Relaxed structures from a DFT study of an O vacancy near the interface of amorphous Al2O3 on amorphous InGa3Zn2O8

They can include metastable forms and reference structures, such as a clean host or a free molecule. Learned potentials proposed many of the starting structures, and made any amorphous part.

A periodic cell (Al52Ga30In10O157Zn20, charge +1, net moment 1 μB), relaxed in r2SCAN:
269
Lattice="11 0 0 0 11 0 0 0 25.3497" pbc="T T T"
Ga 8.344 3.878 0.224
O 7.852 9.37 0.215
O 0.268 9.896 0.302
In 2.484 3.869 0.43
Zn 7.515 0.305 0.725
Zn 3.579 0.728 0.724
O 5.765 7.148 0.856
Ga 9.556 9.09 0.935
Ga 5.551 5.196 0.955
Ga 3.289 7.254 0.992
O 3.683 5.441 1.106
O 5.746 3.162 1.213
O 8.862 5.466 1.15
In 10.885 6.169 1.211
O 1.435 7.713 1.188
O 8.969 2.829 1.621
O 0.321 1.004 1.743
Zn 10.919 2.889 1.71
O 2.917 2.314 1.764
Zn 1.439 9.651 1.911
O 3.16 10.407 2.059
O 6.247 0.351 2.206
O 8.95 10.539 2.154
O 9.82 7.777 2.333
O 0.696 4.52 2.362
Ga 6.013 2.096 2.645
O 3.872 7.845 2.656
O 5.988 5.464 2.804
Zn 8.232 6.399 2.784
Ga 10.262 0.396 3.127
Ga 5.576 7.301 3.093
O 7.231 8.013 3.201
Zn 8.661 3.7 3.276
Ga 2.736 2.031 3.549
In 7.257 10.03 3.512
O 0.328 9.83 3.594
Ga 3.777 10.138 3.725
O 4.607 2.52 3.903
Zn 4.76 4.583 3.933
O 0.99 6.795 3.9
O 7.265 2.458 3.954
Ga 10.665 8.048 3.954
Ga 1.217 4.905 4.105
O 10.012 1.843 4.271
O 8.712 5.256 4.319
Zn 2.884 7.17 4.257
O 5.404 9.92 4.508
O 2.739 0.52 4.612
O 1.66 3.045 4.601
O 3.095 5.226 4.681
O 5.062 7.264 5.026
O 2.956 8.949 5.028
O 8.615 10.686 4.994
Ga 8.339 1.554 5.221
Zn 1.375 10.09 5.185
Ga 5.471 2.478 5.585
O 5.905 4.267 5.661
O 10.175 8.132 5.7
Zn 10.796 2.927 5.829
O 0.528 4.832 5.894
Ga 4.638 8.847 5.99
O 6.678 1.24 6.168
In 7.863 5.003 6.261
Zn 4.871 5.928 6.34
O 8.837 2.902 6.482
In 2.43 4.01 6.561
In 9.076 9.538 6.748
O 3.993 2.383 6.779
Zn 10.856 6.474 6.75
Zn 2.457 0.884 6.901
O 1.114 10.429 6.998
O 4.546 10.485 7.008
O 7.047 9.173 7.246
O 1.106 2.451 7.343
Ga 6.346 10.862 7.354
O 9.211 5.899 7.496
O 6.343 6.106 7.596
O 3.728 5.141 7.714
O 1.366 7.24 7.72
O 4.227 8.116 7.789
O 8.822 0.251 8.039
Ga 1.038 8.969 8.119
Ga 4.537 1.963 8.539
In 8.101 2.23 8.465
O 10.189 9.03 8.581
O 6.176 1.149 8.738
Zn 2.978 6.72 8.743
Ga 3.94 9.824 8.726
O 3.252 0.714 8.842
In 6.2 7.837 8.83
O 7.169 4.038 8.901
Ga 5.489 4.877 8.873
Ga 0.434 2.646 9.086
Zn 8.898 5.14 9.233
O 9.727 3.252 9.451
O 2.237 9.412 9.513
O 4.554 3.354 9.693
Ga 9.622 10.896 9.741
O 0.182 0.919 9.816
O 1.635 3.928 9.753
O 5.47 9.663 9.793
O 4.881 6.323 9.906
O 7.835 7.272 9.977
Ga 9.544 7.921 9.956
Zn 1.95 0.228 10.232
O 10.223 6.277 10.293
O 8.256 1.019 10.537
Zn 6.362 0.254 10.59
Ga 3.071 3.336 10.802
O 2.339 6.847 10.769
O 9.712 9.477 11.034
In 0.809 5.358 11.187
O 2.448 1.712 11.414
In 9.273 2.557 11.627
Zn 7.703 6.274 11.711
Ga 4.213 6.433 11.671
Ga 2.11 8.428 11.861
O 0.013 3.569 12.045
O 3.491 4.659 12.033
O 5.325 0.963 12.079
O 8.225 4.454 12.068
O 5.931 6.864 12.357
O 10.42 0.995 12.841
Ga 1.236 1.373 12.778
Ga 9.778 9.084 12.862
O 3.493 7.689 12.982
O 8.359 7.873 12.96
O 0.538 8.3 12.985
Zn 4.238 10.693 13.149
Ga 6.227 1.896 13.346
O 0.752 5.611 13.303
O 2.264 10.884 13.416
O 8.082 2.075 13.544
Ga 6.597 8.178 13.487
O 6.035 3.684 13.639
Zn 4.15 4.137 13.726
Al 0.202 4.015 13.814
Al 7.88 4.099 13.766
O 6.143 9.984 13.763
O 1.391 2.685 14
Al 0.717 7.043 14.262
Ga 9.485 0.938 14.549
O 9.659 10.005 14.453
O 9.559 3.999 14.553
O 7.512 5.601 14.752
Al 3.758 7.518 14.826
O 5.477 1.352 15.047
O 4.207 5.711 14.968
O 5.774 7.596 15.101
O 3.485 9.334 15.13
Al 2.071 10.435 15.132
O 2.112 6.846 15.276
O 10.343 7.262 15.312
Al 6.422 10.841 15.313
O 3.32 3.431 15.475
Al 5.889 5.767 15.592
Al 8.783 6.48 15.707
O 8.021 0.379 15.846
Al 1.52 2.497 15.783
O 0.857 4.272 15.787
Al 2.545 5.133 15.815
O 10.563 1.887 15.877
Al 9.976 8.973 15.946
O 2.33 0.932 16
O 0.723 9.634 15.995
Al 4.807 2.694 16.137
O 8.295 8.201 16.09
Al 9.851 3.555 16.347
O 5.851 4.111 16.448
O 5.791 9.789 16.549
Al 6.64 8.19 16.742
Al 4.133 9.338 16.811
O 8.153 2.86 16.932
O 9.043 5.168 16.906
O 4.1 7.623 17.024
O 6.737 6.349 17.158
Al 7.371 4.409 17.344
Al 8.033 1.194 17.436
O 4.392 1.926 17.631
O 2.637 5.281 17.57
O 2.943 10.195 17.643
O 1.635 2.561 17.734
Al 1.193 9.616 17.747
Al 2.759 1.022 17.898
Al 2.919 6.945 18.138
O 10.264 9.117 18.068
O 10.414 3.466 18.167
O 1.472 7.951 18.216
O 6.617 0.612 18.323
Al 1.287 4.317 18.347
O 9.438 0.801 18.443
Al 0.002 1.793 18.5
O 6.928 8.513 18.471
O 0.977 0.208 18.557
O 0.218 5.717 18.594
Al 9.553 5.043 18.939
Al 7.332 6.807 18.929
Al 10.835 7.426 18.943
O 7.59 4.768 19.07
O 9.082 6.852 19.063
Al 5.217 1.556 19.196
Al 9.534 10.243 19.326
Al 6.46 10.052 19.371
O 4.797 9.345 19.629
O 3.475 0.944 19.652
O 3.528 6.779 19.767
O 6.03 2.902 20.137
O 1.984 4.223 20.065
O 6.035 6.427 20.088
O 0.558 1.894 20.22
O 8.041 10.078 20.22
Al 1.078 0.148 20.462
Al 6.219 4.688 20.528
O 5.774 0.448 20.614
Al 4.977 7.822 20.624
O 2.203 9.743 20.597
O 9.856 4.689 20.67
O 0.263 7.5 20.665
O 10.529 10.321 20.75
Al 3.883 10.49 20.67
Al 3.017 5.485 20.831
Al 1.385 3.012 21.242
O 4.448 4.609 21.426
Al 6.633 1.797 21.491
Al 0.112 5.824 21.525
Al 1.806 8.144 21.527
O 6.312 8.579 21.613
O 1.864 6.239 21.925
O 3.671 8.151 21.894
Al 7.675 9.563 21.884
O 8.315 2.328 21.979
O 7.254 4.87 22.034
Al 8.941 4.193 22.142
O 2.762 2.424 22.25
O 1.086 0.404 22.269
O 0.489 3.965 22.389
O 3.996 10.906 22.497
Al 10.699 10.181 22.574
Al 4.194 3.374 22.675
O 9.172 9.057 22.702
O 9.859 6.027 22.766
O 7.165 0.086 22.855
O 5.685 2.437 22.856
O 0.886 8.83 23.031
Al 2.559 0.802 23.057
Al 8.51 1.342 23.471
Al 6.634 5.746 23.455
Al 9.305 7.471 23.529
Al 4.267 7.899 23.506
O 5.063 6.381 23.561
Al 5.444 10.776 23.557
O 10.022 0.471 23.879
O 9.312 3.756 23.944
O 7.643 7.097 24.022
Al 0.079 3.968 24.065
O 5.439 9.115 24.187
O 4.069 3.442 24.438
O 2.156 0.537 24.724
O 2.927 8.03 24.661
Al 5.743 2.578 24.776
O 6.671 4.531 24.817
Al 1.081 8.398 24.774
O 5.151 0.842 24.933
O 7.568 1.897 24.879
O 0.947 5.172 25.006
O 10.303 7.711 24.983
O 0.572 2.605 25.086
Al 6.66 8.163 25.081
Al 0.434 0.754 25.24

A periodic cell (Al52Ga30In10O157Zn20), relaxed in r2SCAN:
269
Lattice="11 0 0 0 11 0 0 0 25.3497" pbc="T T T"
Ga 8.367 3.906 0.235
O 7.869 9.373 0.24
O 0.28 9.9 0.289
In 2.508 3.893 0.447
Zn 7.569 0.326 0.719
Zn 3.599 0.671 0.677
O 5.62 7.193 0.769
Ga 9.587 9.078 0.943
Ga 5.537 5.217 0.96
Ga 3.426 7.336 0.999
O 5.784 3.171 1.212
O 3.682 5.467 1.152
O 8.956 5.457 1.181
O 1.508 7.721 1.197
In 10.989 6.179 1.267
O 8.983 2.816 1.612
O 2.993 2.279 1.684
Zn 10.925 2.857 1.7
O 3.294 10.094 1.72
O 0.37 0.978 1.764
Zn 1.444 9.698 1.907
O 6.28 0.332 2.186
O 8.998 10.543 2.158
O 0.801 4.441 2.335
O 9.88 7.791 2.349
Ga 6.049 2.077 2.628
O 6.012 5.474 2.794
Zn 8.321 6.401 2.795
O 3.921 7.811 2.773
O 7.264 7.987 3.102
Ga 10.317 0.362 3.168
Zn 8.684 3.686 3.268
Ga 5.625 7.262 3.272
Ga 3.855 9.839 3.441
Ga 2.833 1.988 3.464
In 7.303 9.999 3.481
O 0.401 9.82 3.625
O 7.314 2.428 3.923
O 4.659 2.509 3.883
Zn 4.794 4.553 3.924
O 0.957 6.687 3.875
Ga 10.735 8.057 3.983
O 2.875 0.318 4.132
Ga 1.282 4.778 4.094
O 10.043 1.818 4.308
O 8.72 5.227 4.328
Zn 2.807 7.105 4.321
O 5.426 9.756 4.395
O 1.776 2.916 4.601
O 3.119 5.183 4.681
O 2.96 8.886 5.035
O 8.649 10.651 4.976
O 5.173 7.184 5.115
Ga 8.331 1.51 5.204
Zn 1.63 10.337 5.165
Ga 5.455 2.421 5.601
O 5.907 4.215 5.636
O 10.09 7.991 5.673
O 0.54 4.662 5.842
Zn 10.72 2.873 5.907
Ga 4.639 8.809 5.939
O 6.665 1.145 6.107
In 7.826 4.949 6.244
Zn 4.827 5.847 6.398
O 8.774 2.831 6.512
In 2.451 3.821 6.559
Zn 10.779 6.292 6.627
In 9.181 9.562 6.74
O 4.033 2.358 6.791
O 0.637 10.262 6.762
O 4.572 10.418 6.972
O 7.146 9.158 7.291
Ga 6.348 10.795 7.331
O 0.974 2.425 7.497
O 9.23 5.68 7.507
O 1.402 6.996 7.471
O 6.351 5.981 7.623
O 3.687 5.043 7.738
O 4.287 8.005 7.726
Ga 0.907 8.682 7.793
Zn 1.497 0.561 7.89
O 8.94 0.25 8.109
Ga 4.437 1.829 8.505
In 8.06 2.181 8.499
O 10.175 8.795 8.497
Ga 3.919 9.731 8.618
O 6.136 1.08 8.709
Zn 2.956 6.681 8.693
In 6.217 7.769 8.797
Ga 5.471 4.784 8.918
O 3.167 0.612 8.993
O 2.13 9.359 8.964
O 7.155 3.965 9.062
Ga 0.407 2.7 9.283
Zn 8.83 5.122 9.297
O 9.677 3.175 9.563
O 4.53 3.242 9.674
O 0.337 0.796 9.77
O 1.647 3.951 9.831
O 5.415 9.591 9.755
Ga 9.62 10.936 9.839
O 4.893 6.265 9.91
O 7.849 7.185 9.957
Ga 9.555 7.859 9.95
O 10.24 6.219 10.312
Zn 1.947 10.708 10.498
Zn 6.315 0.173 10.566
O 8.205 0.996 10.576
O 2.354 6.965 10.71
Ga 3.113 3.343 10.828
O 9.723 9.451 10.998
In 0.886 5.428 11.223
O 2.468 1.748 11.513
Ga 4.188 6.524 11.644
In 9.144 2.622 11.678
Zn 7.655 6.313 11.753
Ga 2.141 8.616 11.86
O 5.295 1.013 12.021
O 3.446 4.728 12.021
O 0.02 3.52 12.056
O 8.18 4.495 12.115
O 5.905 7.006 12.335
Zn 3.605 0.325 12.502
Ga 1.019 1.582 12.723
O 10.259 1.05 12.797
Ga 9.78 9.09 12.858
O 3.412 7.703 12.967
O 8.398 7.848 12.957
O 0.548 8.34 12.966
O 0.692 5.65 13.302
Ga 6.166 1.867 13.377
O 1.972 0.06 13.467
Ga 6.638 8.294 13.486
O 8.008 2.131 13.597
O 5.968 3.683 13.619
Zn 4.119 4.212 13.723
Al 0.152 4.072 13.84
Al 7.806 4.114 13.806
O 6.535 10.093 13.758
O 1.35 2.769 14.033
Al 0.712 7.101 14.244
O 9.68 10.037 14.437
Ga 9.432 0.955 14.57
O 9.518 4.045 14.564
O 7.47 5.635 14.76
Al 3.721 7.584 14.779
O 4.186 5.773 14.962
O 5.494 1.397 15.094
O 5.758 7.667 15.078
O 3.392 9.366 15.124
Al 2.025 10.515 15.133
O 2.089 6.879 15.271
O 10.334 7.309 15.297
Al 6.461 10.882 15.306
O 3.3 3.486 15.484
Al 5.856 5.846 15.603
Al 8.769 6.526 15.684
Al 1.5 2.545 15.804
O 0.827 4.327 15.833
Al 2.529 5.186 15.827
O 8.054 0.414 15.898
O 10.541 1.932 15.873
Al 9.966 9.018 15.936
O 2.328 0.99 16.036
O 0.695 9.701 16.026
Al 4.797 2.745 16.142
O 8.287 8.241 16.091
Al 9.834 3.601 16.359
O 5.83 4.175 16.446
O 5.763 9.845 16.522
Al 6.615 8.254 16.728
Al 4.099 9.395 16.761
O 8.132 2.914 16.942
O 9.025 5.224 16.899
O 4.11 7.683 17.035
O 6.715 6.41 17.161
Al 7.353 4.471 17.337
Al 8.032 1.251 17.464
O 2.635 5.338 17.581
O 4.384 1.996 17.65
O 2.948 10.241 17.667
O 1.618 2.612 17.755
Al 1.194 9.664 17.762
Al 2.759 1.071 17.908
Al 2.929 7.005 18.142
O 10.262 9.157 18.101
O 10.391 3.512 18.177
O 1.472 7.996 18.223
O 6.61 0.658 18.328
Al 1.273 4.375 18.34
O 9.432 0.857 18.478
Al 10.996 1.845 18.523
O 6.922 8.577 18.458
O 0.971 0.256 18.574
O 0.2 5.768 18.584
Al 9.539 5.095 18.941
Al 7.325 6.872 18.918
Al 10.829 7.476 18.947
O 7.585 4.821 19.064
O 9.072 6.903 19.076
Al 5.217 1.605 19.203
Al 9.532 10.286 19.34
Al 6.459 10.104 19.374
O 3.479 0.989 19.664
O 4.808 9.39 19.656
O 3.531 6.824 19.774
O 6.048 2.952 20.131
O 1.967 4.273 20.065
O 6.04 6.476 20.085
O 0.551 1.937 20.239
O 8.038 10.107 20.227
Al 1.067 0.187 20.47
Al 6.23 4.738 20.524
O 5.791 0.503 20.62
Al 4.984 7.863 20.635
O 2.194 9.78 20.594
O 9.863 4.731 20.666
O 0.269 7.535 20.67
Al 3.87 10.524 20.669
Al 3.019 5.523 20.825
O 10.521 10.357 20.768
Al 1.386 3.06 21.247
O 4.449 4.635 21.4
Al 6.649 1.854 21.482
Al 0.114 5.865 21.526
Al 1.813 8.179 21.532
O 6.324 8.602 21.63
O 1.869 6.27 21.928
O 3.671 8.2 21.892
Al 7.691 9.583 21.891
O 8.333 2.362 21.98
O 7.27 4.904 22.033
Al 8.962 4.238 22.149
O 1.09 0.436 22.27
O 2.766 2.476 22.258
O 0.476 3.993 22.398
O 4.001 10.949 22.484
Al 10.71 10.199 22.589
Al 4.209 3.423 22.676
O 9.181 9.071 22.718
O 5.703 2.487 22.85
O 9.852 6.06 22.761
O 7.186 0.107 22.856
Al 2.565 0.844 23.045
O 0.902 8.853 23.04
Al 8.519 1.361 23.463
Al 6.653 5.776 23.459
O 5.076 6.393 23.474
Al 4.287 7.916 23.491
Al 5.459 10.803 23.53
Al 9.316 7.492 23.559
O 10.025 0.484 23.88
O 9.319 3.795 23.951
Al 0.087 3.975 24.081
O 7.651 7.122 24.062
O 5.451 9.147 24.167
O 4.098 3.496 24.44
O 2.952 8.021 24.641
O 2.153 0.561 24.699
Al 5.757 2.598 24.775
O 6.696 4.584 24.84
Al 1.124 8.397 24.785
O 5.17 0.87 24.901
O 7.585 1.92 24.873
O 0.969 5.171 25.012
O 10.338 7.707 24.999
O 0.554 2.6 25.092
Al 6.647 8.202 25.092
Al 0.445 0.754 25.237

A periodic cell (Al52Ga30In10O157Zn20), relaxed in r2SCAN:
269
Lattice="11 0 0 0 11 0 0 0 25.3497" pbc="T T T"
Ga 8.364 3.915 0.237
O 7.87 9.374 0.231
O 0.28 9.899 0.29
In 2.505 3.891 0.454
Zn 7.583 0.328 0.724
Zn 3.592 0.668 0.682
O 5.601 7.194 0.731
Ga 9.587 9.076 0.943
Ga 5.533 5.222 0.96
Ga 3.436 7.34 0.994
O 3.679 5.467 1.147
O 5.783 3.176 1.211
O 8.956 5.466 1.171
O 1.514 7.721 1.192
In 10.995 6.179 1.274
O 8.978 2.824 1.613
O 2.992 2.276 1.688
Zn 10.922 2.852 1.715
O 3.291 10.088 1.72
O 0.363 0.973 1.771
Zn 1.439 9.696 1.914
O 6.284 0.337 2.181
O 8.999 10.543 2.152
O 0.802 4.438 2.34
O 9.883 7.791 2.348
Ga 6.053 2.081 2.626
O 6.012 5.488 2.787
Zn 8.318 6.404 2.79
O 3.928 7.809 2.773
O 7.261 7.995 3.073
Ga 10.312 0.355 3.183
Zn 8.688 3.688 3.276
Ga 5.628 7.271 3.295
Ga 3.852 9.838 3.443
Ga 2.84 1.989 3.471
In 7.304 10.004 3.479
O 0.402 9.816 3.631
O 7.316 2.43 3.925
O 4.666 2.512 3.88
Zn 4.797 4.556 3.917
O 0.959 6.688 3.87
Ga 10.734 8.053 3.987
O 2.87 0.316 4.132
Ga 1.289 4.779 4.101
O 10.05 1.832 4.304
O 8.721 5.237 4.324
Zn 2.807 7.11 4.319
O 5.429 9.752 4.384
O 1.786 2.922 4.606
O 3.127 5.193 4.675
O 2.968 8.888 5.038
O 8.673 10.659 4.954
O 5.191 7.193 5.13
Ga 8.342 1.518 5.207
Zn 1.633 10.338 5.183
Ga 5.48 2.428 5.593
O 5.923 4.226 5.622
O 10.076 7.977 5.67
O 0.549 4.667 5.85
Zn 10.733 2.869 5.922
Ga 4.648 8.82 5.945
O 6.682 1.143 6.102
In 7.832 4.968 6.247
Zn 4.829 5.839 6.393
O 8.781 2.845 6.51
In 2.454 3.806 6.572
Zn 10.786 6.296 6.638
In 9.197 9.569 6.728
O 4.063 2.376 6.784
O 0.614 10.251 6.759
O 4.602 10.425 6.971
O 7.157 9.155 7.276
Ga 6.378 10.802 7.346
O 0.991 2.411 7.494
O 9.227 5.703 7.517
O 1.388 7.005 7.514
O 6.345 5.985 7.628
O 3.689 5.044 7.732
O 4.278 8.02 7.729
Ga 0.909 8.696 7.832
Zn 1.473 0.52 7.956
O 8.908 0.252 8.096
Ga 4.458 1.854 8.501
In 8.076 2.2 8.503
O 10.165 8.828 8.514
Ga 3.921 9.756 8.615
O 6.157 1.103 8.71
Zn 2.967 6.677 8.693
In 6.207 7.784 8.784
Ga 5.468 4.792 8.929
O 3.207 0.631 8.985
O 2.127 9.427 8.965
O 7.157 3.978 9.071
Ga 0.426 2.701 9.287
Zn 8.845 5.117 9.303
O 9.692 3.195 9.549
O 0.33 0.804 9.734
O 4.527 3.254 9.687
O 1.648 3.982 9.812
O 5.425 9.611 9.751
Ga 9.637 10.934 9.814
O 4.869 6.28 9.906
Ga 9.524 7.88 9.949
O 7.817 7.214 9.972
O 10.213 6.249 10.33
Zn 6.302 0.221 10.559
O 8.239 1.009 10.584
Zn 2.117 10.841 10.601
O 2.348 6.972 10.734
Ga 3.084 3.314 10.827
O 9.694 9.462 11.005
In 0.867 5.444 11.217
O 2.395 1.721 11.426
Ga 4.138 6.519 11.638
In 9.202 2.615 11.671
Zn 7.621 6.3 11.726
Ga 2.116 8.66 11.834
O 10.974 3.627 12.035
O 3.443 4.708 12.02
O 5.307 0.984 12.065
O 8.17 4.497 12.104
O 5.864 6.939 12.353
O 10.39 1.048 12.838
Ga 1.212 1.421 12.806
Ga 9.766 9.092 12.849
O 3.429 7.763 12.984
O 8.317 7.916 12.959
O 0.523 8.342 12.973
Zn 4.182 10.746 13.128
Ga 6.187 1.925 13.342
O 0.769 5.644 13.329
Ga 6.557 8.235 13.486
O 2.25 10.988 13.524
O 8.042 2.117 13.57
O 5.991 3.712 13.653
Zn 4.119 4.214 13.715
Al 0.162 4.059 13.793
Al 7.835 4.135 13.797
O 6.102 10.035 13.773
O 1.348 2.745 14.02
Al 0.72 7.103 14.247
O 9.64 10.039 14.435
Ga 9.463 0.969 14.553
O 9.534 4.048 14.557
O 7.479 5.641 14.767
Al 3.726 7.572 14.8
O 4.181 5.767 14.97
O 5.449 1.398 15.057
O 5.757 7.645 15.111
O 3.463 9.365 15.17
Al 2.071 10.491 15.207
O 2.09 6.901 15.299
O 10.327 7.304 15.287
Al 6.389 10.886 15.323
O 3.292 3.488 15.481
Al 5.858 5.825 15.613
Al 8.77 6.52 15.701
O 8 0.412 15.848
Al 1.496 2.553 15.8
O 0.825 4.316 15.841
Al 2.515 5.186 15.827
O 10.538 1.926 15.88
Al 9.962 9.011 15.922
O 2.316 1.001 16.049
O 0.693 9.688 16.021
Al 4.78 2.747 16.14
O 8.289 8.24 16.1
Al 9.845 3.603 16.352
O 5.827 4.163 16.458
O 5.776 9.829 16.564
Al 6.63 8.234 16.754
Al 4.123 9.361 16.847
O 8.132 2.901 16.926
O 9.028 5.213 16.904
O 4.116 7.652 17.072
O 6.727 6.394 17.17
Al 7.358 4.454 17.343
Al 8.02 1.234 17.437
O 4.382 1.979 17.642
O 2.63 5.321 17.583
O 2.915 10.237 17.641
O 1.613 2.608 17.764
Al 1.168 9.65 17.773
Al 2.745 1.072 17.914
O 10.263 9.147 18.104
O 10.383 3.503 18.179
Al 2.914 6.98 18.156
O 1.467 7.985 18.229
O 6.609 0.645 18.326
Al 1.269 4.363 18.347
O 9.427 0.841 18.445
Al 10.986 1.839 18.518
O 6.927 8.553 18.483
O 0.959 0.25 18.574
O 0.199 5.758 18.584
Al 9.541 5.08 18.95
Al 7.325 6.846 18.937
Al 10.824 7.462 18.957
O 7.587 4.803 19.071
O 9.072 6.888 19.085
Al 5.217 1.588 19.198
Al 9.533 10.287 19.335
Al 6.454 10.083 19.395
O 4.779 9.38 19.608
O 3.471 0.977 19.656
O 3.52 6.809 19.784
O 6.046 2.927 20.133
O 1.958 4.269 20.074
O 6.027 6.454 20.088
O 0.54 1.932 20.237
O 8.044 10.129 20.224
Al 1.061 0.184 20.471
Al 6.219 4.715 20.532
O 5.773 0.478 20.614
Al 4.972 7.854 20.613
O 2.183 9.775 20.586
O 9.867 4.72 20.674
O 0.269 7.52 20.676
Al 3.864 10.51 20.665
Al 3.015 5.51 20.84
O 10.518 10.351 20.766
Al 1.376 3.051 21.252
O 4.443 4.611 21.397
Al 6.648 1.823 21.487
Al 0.117 5.852 21.542
Al 1.808 8.177 21.534
O 6.322 8.633 21.558
O 1.873 6.269 21.943
O 3.672 8.217 21.878
Al 7.692 9.592 21.883
O 8.33 2.358 21.975
O 7.265 4.894 22.033
Al 8.955 4.227 22.149
O 1.083 0.434 22.268
O 2.759 2.466 22.257
O 0.481 3.992 22.407
O 3.992 10.946 22.48
Al 10.705 10.198 22.59
Al 4.204 3.405 22.677
O 9.175 9.07 22.714
O 7.179 0.12 22.838
O 5.698 2.469 22.849
O 9.847 6.053 22.767
Al 2.558 0.837 23.047
O 0.898 8.853 23.039
O 5.073 6.397 23.425
Al 8.523 1.374 23.466
Al 6.648 5.774 23.453
Al 4.283 7.917 23.48
Al 5.452 10.812 23.525
Al 9.315 7.49 23.559
O 10.021 0.483 23.881
O 9.314 3.777 23.949
O 7.644 7.126 24.046
Al 0.082 3.969 24.089
O 5.462 9.146 24.134
O 4.095 3.49 24.439
O 2.954 8.025 24.633
O 2.148 0.557 24.701
Al 5.752 2.593 24.779
O 6.692 4.589 24.837
Al 1.125 8.398 24.786
O 5.16 0.866 24.902
O 7.578 1.916 24.873
O 0.964 5.167 25.015
O 10.338 7.707 24.997
O 0.55 2.595 25.099
Al 6.647 8.207 25.081
Al 0.443 0.751 25.247
